Relaxed structures from a DFT study of an adatom of Ge on free-standing monolayer 2H-WSe2

They can include metastable forms and reference structures, such as a clean host or a free molecule. Learned potentials proposed many of the starting structures, and made any amorphous part.

A slab (GeSe72W36, charge +2), relaxed in r2SCAN+rVV10:
109
Lattice="19.7951 0 0 -9.8975 17.143 0 0 0 19" pbc="T T F"
Se 9.898 1.906 7.048
Se 8.249 4.762 7.045
Se 11.547 4.762 7.045
Se 6.6 7.618 7.049
Se 9.898 7.618 7.045
Se 13.196 7.619 7.049
Se 3.3 1.905 7.094
Se 6.596 1.908 7.064
Se 13.201 1.908 7.064
Se 16.497 1.905 7.094
Se -1.653 4.742 7.094
Se 1.654 4.742 7.095
Se 4.95 4.758 7.065
Se 14.846 4.758 7.064
Se -3.3 7.615 7.056
Se 0.001 7.602 7.069
Se 3.301 7.614 7.057
Se -4.953 10.478 7.056
Se -1.651 10.475 7.054
Se 1.652 10.474 7.054
Se 4.953 10.478 7.056
Se 8.253 10.477 7.065
Se 11.543 10.477 7.065
Se -6.617 13.342 7.094
Se -3.312 13.341 7.067
Se 0 13.336 7.054
Se 3.313 13.341 7.068
Se 6.617 13.34 7.094
Se 9.897 13.332 7.093
Se -4.964 16.204 7.093
Se -1.652 16.194 7.055
Se 1.654 16.193 7.056
Se 4.966 16.203 7.095
Se 0.001 1.877 7.184
Se -8.273 16.204 7.182
Se 8.274 16.205 7.184
W 6.611 0.008 8.735
W 9.899 0.004 8.718
W 13.186 0.007 8.736
W 4.961 2.864 8.749
W 8.254 2.863 8.718
W 11.543 2.863 8.718
W 14.835 2.864 8.749
W 3.312 5.72 8.737
W 6.607 5.716 8.718
W 9.898 5.714 8.711
W 13.19 5.716 8.718
W 16.484 5.721 8.736
W -1.652 8.57 8.723
W 1.653 8.57 8.724
W 4.953 8.57 8.719
W 8.251 8.564 8.718
W 11.545 8.564 8.718
W 14.843 8.57 8.719
W -3.301 11.427 8.723
W 0 11.428 8.718
W 3.302 11.427 8.723
W 6.599 11.415 8.736
W 9.898 11.415 8.749
W 13.197 11.415 8.736
W -1.649 14.289 8.722
W 1.65 14.289 8.723
W 3.323 0.041 8.788
W 16.472 0.041 8.788
W 1.697 2.857 8.789
W 18.099 2.858 8.789
W 0.001 5.707 8.752
W 8.271 14.244 8.788
W 11.524 14.245 8.788
W -4.954 14.289 8.75
W 4.955 14.289 8.752
W 0.002 0 8.88
Se 6.626 1.914 10.401
Se 9.899 1.909 10.385
Se 13.17 1.914 10.401
Se -1.674 4.8 10.422
Se 1.675 4.799 10.422
Se 4.971 4.781 10.401
Se 8.256 4.766 10.384
Se 11.54 4.766 10.384
Se 14.825 4.781 10.4
Se -3.305 7.631 10.393
Se 0 7.63 10.396
Se 3.306 7.631 10.393
Se 6.603 7.617 10.386
Se 9.898 7.61 10.384
Se 13.193 7.617 10.385
Se 8.243 10.448 10.401
Se 11.553 10.448 10.401
Se -4.941 10.465 10.393
Se -1.647 10.477 10.386
Se 1.648 10.477 10.386
Se 4.942 10.465 10.393
Se -6.577 13.294 10.42
Se -3.289 13.328 10.395
Se 0 13.331 10.385
Se 3.289 13.328 10.396
Se 6.578 13.292 10.422
Se -4.904 16.193 10.42
Se -1.636 16.19 10.392
Se 1.637 16.19 10.392
Se 4.905 16.192 10.42
Se 3.354 1.934 10.463
Se 16.443 1.936 10.462
Se 0 2.047 10.487
Se 9.898 13.273 10.461
Se -8.122 16.119 10.484
Se 8.125 16.119 10.482
Ge 19.794 -0.001 11.955

A slab (GeSe72W36, net moment 2 μB), relaxed in r2SCAN+rVV10:
109
Lattice="19.7951 0 0 -9.8975 17.143 0 0 0 19" pbc="T T F"
Se -0.002 1.913 6.62
Se 3.302 1.913 6.62
Se 6.599 1.905 6.632
Se 9.898 1.904 6.631
Se 13.196 1.904 6.631
Se 16.496 1.905 6.632
Se -1.65 4.764 6.631
Se 1.65 4.761 6.635
Se 4.95 4.764 6.631
Se 8.248 4.762 6.631
Se 11.547 4.762 6.632
Se 14.846 4.762 6.631
Se -3.298 7.619 6.633
Se 0.001 7.619 6.633
Se 3.299 7.619 6.633
Se 6.598 7.619 6.633
Se 9.898 7.618 6.631
Se 13.197 7.618 6.631
Se -4.947 10.474 6.631
Se -1.649 10.476 6.633
Se 1.65 10.476 6.635
Se 4.949 10.476 6.633
Se 8.247 10.474 6.631
Se 11.547 10.476 6.632
Se -6.592 13.327 6.62
Se -3.299 13.333 6.635
Se 0 13.333 6.633
Se 3.299 13.333 6.633
Se 6.599 13.333 6.635
Se 9.892 13.327 6.62
Se -8.248 16.19 6.647
Se -4.94 16.188 6.62
Se -1.647 16.19 6.631
Se 1.65 16.19 6.633
Se 4.947 16.19 6.631
Se 8.24 16.188 6.62
W 3.328 0.017 8.285
W 9.898 0 8.297
W 13.197 0.001 8.297
W 19.766 0.016 8.285
W 1.65 2.849 8.295
W -1.646 2.859 8.294
W 4.946 2.859 8.295
W 8.249 2.858 8.296
W 11.547 2.857 8.296
W 14.845 2.858 8.296
W -3.3 5.714 8.297
W -0.002 5.714 8.298
W 3.301 5.714 8.298
W 6.599 5.714 8.297
W 9.898 5.714 8.296
W 13.197 5.714 8.296
W -4.949 8.571 8.297
W -1.649 8.572 8.298
W 1.65 8.57 8.299
W 4.949 8.572 8.299
W 8.249 8.571 8.297
W 11.547 8.57 8.296
W -6.595 11.43 8.295
W -3.3 11.427 8.298
W 0 11.429 8.299
W 3.3 11.429 8.299
W 6.599 11.427 8.298
W 9.895 11.43 8.295
W -4.955 14.29 8.295
W -1.648 14.287 8.298
W 1.65 14.285 8.298
W 4.948 14.287 8.298
W 8.255 14.29 8.295
W 11.547 14.252 8.285
W -3.299 17.139 8.294
W 6.598 17.139 8.294
Se -8.248 16.19 9.917
Se -0.002 1.904 9.965
Se 3.302 1.904 9.965
Se 6.598 1.904 9.959
Se 9.898 1.905 9.962
Se 13.197 1.905 9.962
Se 16.497 1.904 9.958
Se -1.65 4.761 9.962
Se 1.65 4.757 9.959
Se 4.95 4.761 9.962
Se 8.249 4.761 9.962
Se 11.547 4.762 9.961
Se 14.846 4.761 9.962
Se -3.299 7.618 9.962
Se 0 7.618 9.964
Se 3.3 7.618 9.964
Se 6.599 7.619 9.962
Se 9.898 7.619 9.962
Se 13.196 7.619 9.962
Se -4.949 10.475 9.962
Se -1.65 10.476 9.964
Se 1.65 10.476 9.964
Se 4.95 10.476 9.964
Se 8.249 10.475 9.962
Se 11.547 10.476 9.959
Se -6.599 13.331 9.965
Se -3.303 13.335 9.959
Se 0 13.334 9.964
Se 3.3 13.334 9.964
Se 6.603 13.336 9.959
Se 9.899 13.331 9.965
Se -4.948 16.193 9.965
Se -1.649 16.191 9.962
Se 1.65 16.191 9.962
Se 4.949 16.191 9.962
Se 8.247 16.193 9.965
Ge -8.246 16.188 12.38

A slab (GeSe72W36, charge +1, net moment 1 μB), relaxed in r2SCAN+rVV10:
109
Lattice="19.7951 0 0 -9.8975 17.143 0 0 0 19" pbc="T T F"
Se 6.598 7.615 6.85
Se 9.898 7.614 6.848
Se 13.198 7.616 6.85
Se 0 1.895 6.878
Se 3.303 1.902 6.872
Se 6.598 1.902 6.867
Se 9.898 1.902 6.861
Se 13.198 1.902 6.866
Se 16.493 1.901 6.872
Se -1.651 4.756 6.86
Se 1.652 4.756 6.861
Se 4.951 4.757 6.857
Se 8.249 4.756 6.853
Se 11.547 4.757 6.852
Se 14.845 4.757 6.857
Se -3.299 7.618 6.851
Se 0.001 7.618 6.852
Se 3.3 7.618 6.852
Se -4.948 10.477 6.856
Se -1.65 10.481 6.856
Se 1.651 10.481 6.856
Se 4.949 10.477 6.857
Se 8.247 10.472 6.856
Se 11.549 10.472 6.856
Se -6.601 13.335 6.875
Se -3.305 13.342 6.87
Se 0.001 13.339 6.863
Se 3.307 13.342 6.871
Se 6.602 13.335 6.875
Se 9.898 13.325 6.866
Se -8.249 16.191 6.917
Se -4.956 16.2 6.882
Se -1.651 16.193 6.867
Se 1.652 16.193 6.867
Se 4.957 16.2 6.883
Se 8.25 16.191 6.918
W 6.603 0.003 8.539
W 9.898 0.002 8.531
W 13.193 0.003 8.539
W 1.655 2.858 8.536
W 4.953 2.861 8.535
W 8.25 2.858 8.526
W 11.546 2.858 8.526
W 14.843 2.862 8.534
W 18.141 2.858 8.536
W 0.001 5.715 8.521
W 3.303 5.715 8.521
W 6.601 5.713 8.518
W 9.898 5.711 8.516
W 13.195 5.713 8.518
W 16.493 5.715 8.52
W -4.949 8.569 8.517
W -1.65 8.571 8.517
W 1.65 8.572 8.517
W 4.95 8.569 8.518
W 8.249 8.563 8.516
W 11.547 8.564 8.516
W -3.3 11.428 8.525
W 0.001 11.43 8.523
W 3.301 11.428 8.525
W 6.598 11.42 8.528
W 9.898 11.414 8.528
W 13.198 11.42 8.528
W 11.532 14.249 8.55
W -4.955 14.29 8.544
W -1.649 14.288 8.532
W 1.65 14.288 8.532
W 4.955 14.29 8.545
W 0.001 0.021 8.567
W 3.315 0.026 8.559
W 16.48 0.025 8.559
W 8.264 14.249 8.55
Se 0 1.943 10.212
Se 3.311 1.931 10.215
Se 6.607 1.912 10.2
Se 9.898 1.909 10.194
Se 13.189 1.913 10.199
Se 16.485 1.932 10.215
Se -1.652 4.774 10.19
Se 1.653 4.774 10.191
Se 4.954 4.773 10.19
Se 8.251 4.765 10.186
Se 11.546 4.765 10.186
Se 14.842 4.773 10.19
Se -3.299 7.621 10.184
Se 0 7.622 10.183
Se 3.3 7.621 10.184
Se 6.599 7.616 10.183
Se 9.898 7.613 10.182
Se 13.197 7.616 10.183
Se -4.945 10.466 10.189
Se -1.648 10.473 10.187
Se 1.649 10.474 10.187
Se 4.946 10.466 10.19
Se 8.246 10.457 10.19
Se 11.549 10.457 10.19
Se -6.591 13.31 10.206
Se -3.296 13.329 10.197
Se 0 13.33 10.195
Se 3.297 13.329 10.198
Se 6.593 13.309 10.207
Se 9.898 13.29 10.219
Se -8.226 16.153 10.219
Se -4.93 16.194 10.213
Se -1.643 16.191 10.2
Se 1.644 16.191 10.2
Se 4.931 16.194 10.213
Se 8.227 16.153 10.219
Ge 9.897 16.346 12.152

A slab (GeSe72W36, charge +1, net moment 1 μB), relaxed in HSE06:
109
Lattice="19.7233 0 0 -9.8616 17.0809 0 0 0 19" pbc="T T F"
Se 6.575 1.896 6.849
Se 9.862 1.897 6.845
Se 13.149 1.896 6.849
Se -1.645 4.742 6.842
Se 1.646 4.742 6.843
Se 4.933 4.742 6.841
Se 8.219 4.741 6.838
Se 11.505 4.741 6.839
Se 14.791 4.742 6.841
Se -3.287 7.592 6.837
Se 0 7.593 6.838
Se 3.287 7.591 6.837
Se 6.574 7.588 6.836
Se 9.862 7.586 6.834
Se 13.15 7.589 6.836
Se -4.93 10.439 6.841
Se -1.644 10.443 6.841
Se 1.644 10.443 6.841
Se 4.93 10.439 6.841
Se 8.217 10.434 6.84
Se 11.507 10.434 6.84
Se 0 13.29 6.847
Se 9.862 13.276 6.845
Se -1.645 16.134 6.85
Se 1.645 16.134 6.85
Se 0 1.891 6.855
Se 3.292 1.896 6.853
Se 16.432 1.896 6.853
Se -6.576 13.285 6.855
Se -3.293 13.293 6.853
Se 3.293 13.293 6.853
Se 6.577 13.285 6.855
Se -8.218 16.133 6.893
Se -4.937 16.141 6.863
Se 4.937 16.141 6.863
Se 8.218 16.133 6.893
W 0 0.021 8.537
W 3.302 0.024 8.534
W 6.578 0.003 8.517
W 9.862 0.003 8.511
W 13.145 0.003 8.517
W 16.422 0.024 8.535
W 1.648 2.848 8.512
W 8.22 2.848 8.507
W 11.504 2.848 8.507
W 18.076 2.849 8.512
W 4.934 2.852 8.513
W 14.789 2.852 8.513
W -3.29 5.695 8.502
W 0 5.695 8.501
W 3.29 5.695 8.502
W 6.577 5.693 8.501
W 9.862 5.692 8.5
W 13.147 5.693 8.501
W -4.931 8.538 8.5
W -1.644 8.541 8.5
W 1.644 8.541 8.5
W 4.931 8.538 8.5
W 8.219 8.534 8.499
W 11.505 8.534 8.499
W -3.289 11.387 8.506
W 0 11.389 8.505
W 3.289 11.387 8.506
W 6.574 11.379 8.507
W 9.862 11.374 8.506
W 13.15 11.38 8.507
W -4.937 14.239 8.521
W -1.643 14.237 8.512
W 1.644 14.237 8.512
W 4.937 14.239 8.521
W 8.232 14.201 8.524
W 11.492 14.201 8.524
Se 0 1.932 10.183
Se 3.297 1.924 10.187
Se 6.581 1.905 10.175
Se 9.862 1.902 10.171
Se 13.142 1.905 10.175
Se 16.426 1.924 10.187
Se 8.22 4.748 10.165
Se 11.504 4.748 10.165
Se -1.646 4.756 10.166
Se 1.646 4.756 10.166
Se 4.935 4.755 10.168
Se 14.788 4.755 10.168
Se -3.287 7.593 10.163
Se 0 7.594 10.162
Se 3.287 7.593 10.163
Se 6.575 7.589 10.162
Se 9.862 7.587 10.162
Se 13.149 7.589 10.162
Se -4.928 10.43 10.167
Se -1.643 10.437 10.165
Se 1.643 10.437 10.165
Se 4.928 10.43 10.167
Se 8.216 10.422 10.166
Se 11.507 10.422 10.166
Se 9.862 13.246 10.19
Se -6.568 13.264 10.179
Se -3.285 13.282 10.173
Se 0 13.283 10.172
Se 3.285 13.282 10.173
Se 6.569 13.264 10.179
Se -8.203 16.099 10.186
Se -4.913 16.135 10.186
Se -1.638 16.133 10.176
Se 1.638 16.133 10.176
Se 4.914 16.135 10.186
Se 8.203 16.099 10.187
Ge 9.863 16.273 12.166

A slab (GeSe72W36, net moment 2 μB), relaxed in HSE06:
109
Lattice="19.7233 0 0 -9.8616 17.0809 0 0 0 19" pbc="T T F"
Se -0.002 1.904 6.602
Se 3.289 1.904 6.602
Se 6.574 1.898 6.61
Se 9.862 1.898 6.609
Se 13.149 1.898 6.609
Se 16.437 1.898 6.61
Se -1.644 4.746 6.609
Se 1.644 4.743 6.613
Se 4.931 4.746 6.609
Se 8.218 4.745 6.609
Se 11.505 4.745 6.609
Se 14.793 4.745 6.609
Se -3.286 7.592 6.61
Se 0.001 7.592 6.611
Se 3.287 7.592 6.611
Se 6.574 7.592 6.61
Se 9.862 7.591 6.609
Se 13.149 7.591 6.609
Se -4.929 10.437 6.609
Se -1.643 10.438 6.611
Se 1.644 10.438 6.612
Se 4.931 10.438 6.611
Se 8.217 10.437 6.609
Se 11.505 10.439 6.61
Se -6.57 13.28 6.602
Se -3.288 13.286 6.613
Se 0 13.284 6.611
Se 3.287 13.285 6.611
Se 6.576 13.286 6.613
Se 9.857 13.28 6.602
Se -8.218 16.132 6.627
Se -4.924 16.13 6.602
Se -1.641 16.131 6.609
Se 1.644 16.131 6.61
Se 4.929 16.131 6.609
Se 8.212 16.13 6.602
W 3.312 0.014 8.264
W 9.862 0 8.271
W 13.149 0 8.271
W 19.699 0.014 8.264
W -1.641 2.849 8.27
W 1.644 2.84 8.271
W 4.928 2.849 8.27
W 8.219 2.847 8.27
W 11.505 2.846 8.27
W 14.792 2.847 8.27
W -3.288 5.693 8.271
W -0.001 5.694 8.272
W 3.289 5.694 8.272
W 6.575 5.693 8.271
W 9.862 5.694 8.27
W 13.149 5.694 8.27
W -4.931 8.54 8.271
W -1.643 8.54 8.272
W 1.644 8.54 8.273
W 4.931 8.541 8.272
W 8.219 8.54 8.271
W 11.505 8.539 8.27
W -6.571 11.388 8.27
W -3.288 11.386 8.272
W 0 11.387 8.273
W 3.288 11.387 8.273
W 6.575 11.386 8.272
W 9.859 11.388 8.27
W -4.937 14.237 8.271
W -1.642 14.235 8.272
W 1.644 14.233 8.272
W 4.93 14.235 8.272
W 8.224 14.237 8.271
W 11.505 14.206 8.264
W -3.287 17.078 8.27
W 6.574 17.077 8.27
Se -0.003 1.899 9.937
Se 3.29 1.899 9.937
Se 6.575 1.898 9.93
Se 9.862 1.898 9.932
Se 13.149 1.898 9.932
Se 16.436 1.898 9.93
Se -1.645 4.745 9.933
Se 1.644 4.741 9.931
Se 4.932 4.745 9.933
Se 8.219 4.744 9.932
Se 11.505 4.744 9.931
Se 14.792 4.744 9.932
Se -3.288 7.591 9.933
Se 0 7.591 9.934
Se 3.288 7.591 9.934
Se 6.575 7.591 9.933
Se 9.862 7.591 9.932
Se 13.149 7.591 9.932
Se -4.931 10.437 9.933
Se -1.644 10.438 9.934
Se 1.644 10.438 9.934
Se 4.932 10.438 9.934
Se 8.219 10.437 9.933
Se 11.505 10.438 9.93
Se -6.575 13.282 9.937
Se -3.29 13.286 9.931
Se 0 13.285 9.934
Se 3.288 13.285 9.934
Se 6.577 13.287 9.931
Se 9.862 13.282 9.937
Se -8.218 16.132 9.898
Se -4.928 16.134 9.937
Se -1.642 16.133 9.933
Se 1.644 16.132 9.933
Se 4.93 16.133 9.933
Se 8.216 16.134 9.937
Ge -8.218 16.132 12.398

A slab (GeSe72W36, charge -1, net moment 1 μB), relaxed in r2SCAN+rVV10:
109
Lattice="19.7951 0 0 -9.8975 17.143 0 0 0 19" pbc="T T F"
Se 0.004 1.912 6.629
Se 3.3 1.903 6.641
Se 6.6 1.903 6.641
Se 9.898 1.903 6.641
Se 13.197 1.903 6.641
Se 16.493 1.912 6.629
Se -1.649 4.757 6.649
Se 1.651 4.764 6.645
Se 4.95 4.76 6.642
Se 8.249 4.76 6.645
Se 11.548 4.76 6.642
Se 14.846 4.763 6.646
Se -3.298 7.62 6.643
Se 0 7.62 6.643
Se 3.299 7.619 6.643
Se 6.599 7.618 6.64
Se 9.899 7.618 6.64
Se 13.198 7.619 6.643
Se -4.947 10.475 6.644
Se -1.649 10.475 6.648
Se 1.65 10.475 6.644
Se 4.947 10.475 6.646
Se 8.249 10.475 6.646
Se 11.55 10.475 6.646
Se -6.599 13.333 6.645
Se -3.298 13.332 6.644
Se 0.001 13.332 6.644
Se 3.301 13.334 6.646
Se 6.593 13.326 6.628
Se 9.905 13.327 6.628
Se -8.237 16.184 6.628
Se -4.947 16.19 6.647
Se -1.649 16.187 6.644
Se 1.649 16.19 6.647
Se 4.94 16.184 6.628
Se 8.249 16.188 6.67
W 0.045 0.02 8.294
W 6.604 0.003 8.306
W 9.894 0.002 8.307
W 13.204 -0.001 8.304
W 16.453 0.02 8.293
W 18.147 2.84 8.304
W 1.648 2.852 8.303
W 4.951 2.854 8.305
W 8.249 2.852 8.305
W 11.547 2.854 8.305
W 14.85 2.852 8.304
W -3.296 5.719 8.307
W -0.002 5.719 8.307
W 3.304 5.716 8.306
W 6.596 5.717 8.305
W 9.901 5.718 8.305
W 13.193 5.716 8.306
W -4.947 8.57 8.308
W -1.649 8.567 8.309
W 1.65 8.57 8.308
W 4.951 8.565 8.306
W 8.249 8.564 8.305
W 11.546 8.565 8.306
W -6.593 11.43 8.308
W -3.302 11.431 8.309
W 0.004 11.431 8.309
W 3.296 11.43 8.307
W 6.599 11.437 8.305
W 9.899 11.437 8.305
W 8.249 14.236 8.297
W -4.947 14.281 8.308
W -1.649 14.282 8.308
W 1.649 14.281 8.308
W 4.959 14.287 8.305
W 11.539 14.287 8.305
W -6.605 17.141 8.304
Se 8.249 16.187 9.919
Se 0.005 1.903 9.974
Se 3.3 1.904 9.968
Se 6.6 1.904 9.971
Se 9.898 1.904 9.97
Se 13.198 1.904 9.968
Se 16.492 1.903 9.974
Se -1.649 4.752 9.964
Se 1.652 4.761 9.966
Se 4.95 4.759 9.968
Se 8.249 4.76 9.966
Se 11.547 4.759 9.968
Se 14.846 4.76 9.966
Se -3.298 7.618 9.973
Se 0.001 7.618 9.973
Se 3.301 7.618 9.97
Se 6.6 7.618 9.971
Se 9.898 7.618 9.971
Se 13.197 7.618 9.97
Se -4.948 10.475 9.972
Se -1.649 10.475 9.97
Se 1.651 10.475 9.972
Se 4.95 10.475 9.967
Se 8.249 10.474 9.965
Se 11.548 10.476 9.967
Se -6.602 13.336 9.969
Se -3.299 13.333 9.973
Se 0.001 13.333 9.973
Se 3.305 13.336 9.969
Se 6.599 13.33 9.979
Se 9.899 13.33 9.979
Se -8.246 16.189 9.977
Se -4.95 16.191 9.966
Se -1.649 16.189 9.97
Se 1.652 16.192 9.966
Se 4.949 16.189 9.977
Ge 8.252 16.138 12.372

A slab (GeSe72W36, charge -1, net moment 1 μB), relaxed in r2SCAN+rVV10:
109
Lattice="19.7951 0 0 -9.8975 17.143 0 0 0 19" pbc="T T F"
Se 0.001 1.917 6.628
Se 3.3 1.907 6.645
Se 6.598 1.907 6.642
Se 9.899 1.907 6.642
Se 13.197 1.907 6.645
Se 16.497 1.917 6.628
Se -1.649 4.762 6.645
Se 1.65 4.765 6.648
Se 4.949 4.765 6.64
Se 8.249 4.765 6.645
Se 11.548 4.765 6.64
Se 14.847 4.765 6.648
Se -3.298 7.621 6.645
Se 0.001 7.621 6.645
Se 3.298 7.622 6.645
Se 6.599 7.621 6.643
Se 9.898 7.621 6.643
Se 13.2 7.622 6.645
Se -4.947 10.478 6.644
Se -1.649 10.478 6.649
Se 1.649 10.478 6.643
Se 4.949 10.477 6.647
Se 8.249 10.478 6.64
Se 11.548 10.477 6.647
Se -6.6 13.336 6.648
Se -3.297 13.334 6.645
Se 0 13.334 6.644
Se 3.303 13.337 6.649
Se 6.592 13.329 6.63
Se 9.906 13.329 6.63
Se -8.239 16.191 6.629
Se -4.945 16.191 6.647
Se -1.649 16.192 6.643
Se 1.648 16.191 6.646
Se 4.941 16.192 6.629
Se 8.249 16.196 6.671
W 0.042 0.029 8.297
W 6.603 0.005 8.307
W 9.894 0.005 8.307
W 13.203 -0.001 8.305
W 16.455 0.029 8.296
W 1.643 2.853 8.306
W 4.952 2.864 8.306
W 8.248 2.854 8.306
W 11.546 2.864 8.306
W 14.854 2.853 8.305
W 18.146 2.852 8.306
W -3.294 5.718 8.308
W -0.004 5.718 8.308
W 3.306 5.718 8.307
W 6.594 5.716 8.306
W 9.903 5.716 8.306
W 13.191 5.718 8.307
W -4.946 8.576 8.309
W -1.649 8.568 8.309
W 1.649 8.576 8.309
W 4.949 8.568 8.307
W 8.249 8.576 8.305
W 11.548 8.568 8.307
W -6.592 11.429 8.308
W -3.303 11.431 8.309
W 0.005 11.431 8.309
W 3.294 11.429 8.308
W 6.603 11.435 8.304
W 9.894 11.435 8.304
W 8.249 14.241 8.293
W -4.946 14.283 8.308
W -1.649 14.288 8.309
W 1.648 14.283 8.308
W 4.96 14.298 8.305
W 11.538 14.298 8.305
W -6.604 17.141 8.305
Se 8.249 16.196 9.919
Se 0.001 1.908 9.98
Se 3.301 1.907 9.966
Se 6.598 1.908 9.97
Se 9.899 1.908 9.97
Se 13.196 1.907 9.967
Se 16.497 1.908 9.98
Se -1.649 4.759 9.971
Se 1.65 4.762 9.967
Se 4.95 4.764 9.972
Se 8.249 4.765 9.966
Se 11.547 4.764 9.972
Se 14.847 4.762 9.967
Se -3.299 7.62 9.973
Se 0.001 7.62 9.973
Se 3.299 7.621 9.971
Se 6.6 7.621 9.969
Se 9.897 7.621 9.97
Se 13.198 7.621 9.971
Se -4.948 10.478 9.974
Se -1.649 10.479 9.97
Se 1.65 10.478 9.974
Se 4.952 10.478 9.966
Se 8.249 10.479 9.97
Se 11.545 10.478 9.966
Se -6.604 13.338 9.966
Se -3.298 13.335 9.973
Se 0 13.335 9.973
Se 3.307 13.339 9.966
Se 6.601 13.334 9.975
Se 9.897 13.334 9.975
Se -8.245 16.196 9.978
Se -4.947 16.193 9.967
Se -1.649 16.194 9.971
Se 1.649 16.193 9.967
Se 4.947 16.196 9.978
Ge 8.253 16.243 12.372

A slab (GeSe72W36, charge -1, net moment 3 μB), relaxed in r2SCAN+rVV10:
109
Lattice="19.7951 0 0 -9.8975 17.143 0 0 0 19" pbc="T T F"
Se 0.002 1.913 6.626
Se 3.3 1.904 6.636
Se 6.599 1.905 6.635
Se 9.897 1.905 6.635
Se 13.197 1.904 6.636
Se 16.494 1.913 6.626
Se -1.649 4.761 6.638
Se 1.651 4.764 6.636
Se 4.949 4.762 6.634
Se 8.248 4.762 6.636
Se 11.547 4.763 6.634
Se 14.845 4.765 6.636
Se -3.298 7.62 6.637
Se 0 7.62 6.637
Se 3.299 7.619 6.636
Se 6.599 7.619 6.634
Se 9.898 7.619 6.634
Se 13.198 7.619 6.636
Se -4.948 10.476 6.636
Se -1.649 10.476 6.639
Se 1.65 10.476 6.636
Se 4.947 10.475 6.636
Se 8.248 10.476 6.635
Se 11.55 10.475 6.636
Se -6.599 13.334 6.639
Se -3.298 13.333 6.637
Se 0 13.333 6.637
Se 3.301 13.333 6.639
Se 6.593 13.328 6.626
Se 9.904 13.327 6.625
Se -8.239 16.188 6.625
Se -4.946 16.19 6.636
Se -1.649 16.189 6.635
Se 1.648 16.191 6.635
Se 4.94 16.188 6.625
Se 8.249 16.191 6.661
W 0.037 0.018 8.29
W 6.602 -0.001 8.298
W 9.895 -0.001 8.298
W 16.46 0.018 8.29
W 1.648 2.858 8.297
W 4.95 2.859 8.297
W 8.248 2.857 8.297
W 11.547 2.859 8.297
W 14.849 2.858 8.296
W 18.146 2.852 8.298
W -3.298 5.715 8.299
W 0 5.714 8.299
W 3.303 5.714 8.298
W 6.597 5.715 8.297
W 9.9 5.715 8.297
W 13.194 5.715 8.298
W -4.949 8.574 8.299
W -1.649 8.571 8.3
W 1.65 8.573 8.299
W 4.95 8.57 8.298
W 8.248 8.571 8.297
W 11.547 8.57 8.298
W -6.596 11.427 8.299
W -3.301 11.429 8.3
W 0.003 11.429 8.3
W 3.298 11.427 8.299
W 6.597 11.43 8.296
W 9.9 11.43 8.296
W 8.249 14.247 8.29
W -4.947 14.287 8.299
W -1.649 14.287 8.299
W 1.648 14.287 8.299
W 4.956 14.29 8.298
W 11.541 14.29 8.298
W -6.598 17.139 8.297
W 3.3 17.139 8.296
Se 8.249 16.191 9.911
Se 0.003 1.908 9.966
Se 3.3 1.904 9.958
Se 6.599 1.906 9.959
Se 9.897 1.905 9.959
Se 13.196 1.904 9.958
Se 16.493 1.908 9.965
Se -1.649 4.758 9.96
Se 1.652 4.763 9.959
Se 4.95 4.762 9.961
Se 8.248 4.762 9.958
Se 11.547 4.762 9.96
Se 14.844 4.763 9.959
Se -3.299 7.619 9.962
Se 0 7.619 9.962
Se 3.3 7.619 9.96
Se 6.6 7.619 9.96
Se 9.897 7.619 9.96
Se 13.196 7.619 9.96
Se -4.949 10.476 9.963
Se -1.649 10.476 9.961
Se 1.651 10.476 9.963
Se 4.949 10.476 9.96
Se 8.249 10.475 9.958
Se 11.548 10.476 9.96
Se -6.601 13.335 9.958
Se -3.299 13.334 9.962
Se 0 13.334 9.962
Se 3.302 13.335 9.958
Se 6.598 13.33 9.966
Se 9.899 13.329 9.966
Se -8.243 16.192 9.967
Se -4.947 16.192 9.96
Se -1.649 16.19 9.962
Se 1.649 16.192 9.96
Se 4.944 16.191 9.966
Ge 8.247 16.193 12.375
